Relaxed structures: CaCo2O6

A uniaxial stress strained CaCo2O6 along [11-20]. Positive strain is tensile. Indices refer to the conventional cell of the ordered crystal (P-31m). The atoms and the rest of the lattice relaxed, so that the only stress is the imposed one.

CaCo2O6 (P-31m), spin-polarized, relaxed in r2SCAN:
{"group": "P-31m", "cell": {"a": 4.807, "c": 5.03}, "sites": [["Ca", "1a", 0, 0, 0], ["Co", "2d", "1/3", "2/3", 0.5], ["O", "6k", 0, 0.3762, 0.2983]]}

CaCo2O6 (P-31m), +0.75% uniaxial strain along [11-20], spin-polarized, relaxed in r2SCAN (doubtful: the cells may differ in a second way, such as a distortion that only some of them made, so their differences needn't come from the stated change):
{"group": "C2/m", "cell": {"a": 4.843, "b": 8.3, "c": 5.018, "beta": 90.21}, "sites": [["Ca", "2a", 0, 0, 0], ["Co", "4h", 0, 0.3325, 0.5], ["O", "4i", 0.125, 0.5, 0.7006], ["O", "8j", 0.1893, 0.1885, 0.7023]]}

CaCo2O6 (P-31m), +0.75% uniaxial strain along [11-20], spin-polarized, relaxed in PBEsol:
{"group": "C2/m", "cell": {"a": 4.849, "b": 8.312, "c": 4.97, "beta": 90.19}, "sites": [["Ca", "2a", 0, 0, 0], ["Co", "4h", 0, 0.3328, 0.5], ["O", "4i", 0.1246, 0.5, 0.7028], ["O", "8j", 0.1896, 0.1879, 0.7031]]}

CaCo2O6 (P-31m), +0.75% uniaxial strain along [11-20], spin-polarized, relaxed in HSE06 (doubtful: the cells may be in different spin or electronic states, so their differences needn't come from the stated change):
{"group": "C2/m", "cell": {"a": 4.805, "b": 8.265, "c": 5.121, "beta": 90.93}, "sites": [["Ca", "2a", 0, 0, 0], ["Co", "4h", 0, 0.3323, 0.5], ["O", "4i", 0.1314, 0.5, 0.6955], ["O", "8j", 0.1887, 0.1869, 0.6969]]}

CaCo2O6 (P-31m), +0.75% uniaxial strain along [11-20], spin-polarized, relaxed in HSE12s (doubtful: the run may have ended in a false, metastable or unconverged electronic or spin state):
{"group": "C2/m", "cell": {"a": 4.9, "b": 8.026, "c": 5.247, "beta": 90.09}, "sites": [["Ca", "2a", 0, 0, 0], ["Co", "4h", 0, 0.3258, 0.5], ["O", "4i", 0.1562, 0.5, 0.3188], ["O", "8j", 0.1849, 0.1708, 0.3069]]}

CaCo2O6 (P-31m), +1.5% uniaxial strain along [11-20], spin-polarized, relaxed in r2SCAN (doubtful: the cells may differ in a second way, such as a distortion that only some of them made, so their differences needn't come from the stated change):
{"group": "C2/m", "cell": {"a": 4.879, "b": 8.275, "c": 5.009, "beta": 90.39}, "sites": [["Ca", "2a", 0, 0, 0], ["Co", "4h", 0, 0.3313, 0.5], ["O", "4i", 0.1273, 0.5, 0.6983], ["O", "8j", 0.1892, 0.1893, 0.7034]]}

CaCo2O6 (P-31m), +1.5% uniaxial strain along [11-20], spin-polarized, relaxed in PBEsol:
{"group": "C2/m", "cell": {"a": 4.885, "b": 8.289, "c": 4.956, "beta": 90.37}, "sites": [["Ca", "2a", 0, 0, 0], ["Co", "4h", 0, 0.3324, 0.5], ["O", "4i", 0.125, 0.5, 0.7029], ["O", "8j", 0.1913, 0.1878, 0.7034]]}

CaCo2O6 (P-31m), +1.5% uniaxial strain along [11-20], spin-polarized, relaxed in HSE06 (doubtful: the cells may be in different spin or electronic states, so their differences needn't come from the stated change):
{"group": "C2/m", "cell": {"a": 4.841, "b": 8.238, "c": 5.111, "beta": 91.16}, "sites": [["Ca", "2a", 0, 0, 0], ["Co", "4h", 0, 0.3317, 0.5], ["O", "4i", 0.1324, 0.5, 0.6951], ["O", "8j", 0.1903, 0.1866, 0.697]]}

CaCo2O6 (P-31m), +1.5% uniaxial strain along [11-20], spin-polarized, relaxed in HSE12s:
{"group": "C2/m", "cell": {"a": 4.937, "b": 8.251, "c": 5.09, "beta": 91.41}, "sites": [["Ca", "2a", 0, 0, 0], ["Co", "4h", 0, 0.32, 0.5], ["O", "4i", 0.1345, 0.5, 0.3092], ["O", "8j", 0.1776, 0.1859, 0.302]]}

CaCo2O6 (P-31m), +2.25% uniaxial strain along [11-20], spin-polarized, relaxed in r2SCAN (doubtful: the cells may differ in a second way, such as a distortion that only some of them made, so their differences needn't come from the stated change):
{"group": "C2/m", "cell": {"a": 4.915, "b": 8.254, "c": 4.996, "beta": 90.55}, "sites": [["Ca", "2a", 0, 0, 0], ["Co", "4h", 0, 0.3307, 0.5], ["O", "4i", 0.1278, 0.5, 0.698], ["O", "8j", 0.1903, 0.1894, 0.7038]]}

CaCo2O6 (P-31m), +2.25% uniaxial strain along [11-20], spin-polarized, relaxed in PBEsol:
{"group": "C2/m", "cell": {"a": 4.922, "b": 8.266, "c": 4.942, "beta": 90.54}, "sites": [["Ca", "2a", 0, 0, 0], ["Co", "4h", 0, 0.3319, 0.5], ["O", "4i", 0.1253, 0.5, 0.7031], ["O", "8j", 0.1928, 0.1877, 0.7037]]}

CaCo2O6 (P-31m), +2.25% uniaxial strain along [11-20], spin-polarized, relaxed in HSE06 (doubtful: the cells may be in different spin or electronic states, so their differences needn't come from the stated change):
{"group": "C2/m", "cell": {"a": 4.876, "b": 8.236, "c": 5.119, "beta": 90.83}, "sites": [["Ca", "2a", 0, 0, 0], ["Co", "4h", 0, 0.3254, 0.5], ["O", "4i", 0.1328, 0.5, 0.3127], ["O", "8j", 0.1777, 0.1891, 0.2994]]}

CaCo2O6 (P-31m), +2.25% uniaxial strain along [11-20], spin-polarized, relaxed in HSE12s:
{"group": "C2/m", "cell": {"a": 4.973, "b": 8.24, "c": 5.074, "beta": 91.33}, "sites": [["Ca", "2a", 0, 0, 0], ["Co", "4h", 0, 0.3197, 0.5], ["O", "4i", 0.1348, 0.5, 0.3095], ["O", "8j", 0.179, 0.1858, 0.3018]]}

CaCo2O6 (P-31m), +2.25% uniaxial strain along [11-20], other dimensions held, spin-polarized, relaxed in r2SCAN (doubtful: the cells may differ in a second way, such as a distortion that only some of them made, so their differences needn't come from the stated change):
{"group": "C2/m", "cell": {"a": 4.915, "b": 8.326, "c": 5.031, "beta": 90.0}, "sites": [["Ca", "2a", 0, 0, 0], ["Co", "4h", 0, 0.3311, 0.5], ["O", "4i", 0.1264, 0.5, 0.3036], ["O", "8j", 0.1876, 0.19, 0.2977]]}

CaCo2O6 (P-31m), +2.25% uniaxial strain along [11-20], other dimensions held, spin-polarized, relaxed in PBEsol:
{"group": "C2/m", "cell": {"a": 4.921, "b": 8.337, "c": 4.984, "beta": 90.0}, "sites": [["Ca", "2a", 0, 0, 0], ["Co", "4h", 0, 0.3324, 0.5], ["O", "4i", 0.1237, 0.5, 0.2988], ["O", "8j", 0.1904, 0.1882, 0.2981]]}

CaCo2O6 (P-31m), +2.25% uniaxial strain along [11-20], other dimensions held, spin-polarized, relaxed in HSE06 (doubtful: the cells may be in different spin or electronic states, so their differences needn't come from the stated change):
{"group": "C2/m", "cell": {"a": 4.876, "b": 8.26, "c": 5.139, "beta": 90.0}, "sites": [["Ca", "2a", 0, 0, 0], ["Co", "4h", 0, 0.3254, 0.5], ["O", "4i", 0.1346, 0.5, 0.3134], ["O", "8j", 0.1802, 0.1891, 0.3]]}

CaCo2O6 (P-31m), +2.25% uniaxial strain along [11-20], other dimensions held, spin-polarized, relaxed in HSE12s:
{"group": "C2/m", "cell": {"a": 4.973, "b": 8.424, "c": 5.09, "beta": 90.0}, "sites": [["Ca", "2a", 0, 0, 0], ["Co", "4h", 0, 0.3197, 0.5], ["O", "4i", 0.1367, 0.5, 0.3098], ["O", "8j", 0.1816, 0.1867, 0.3027]]}
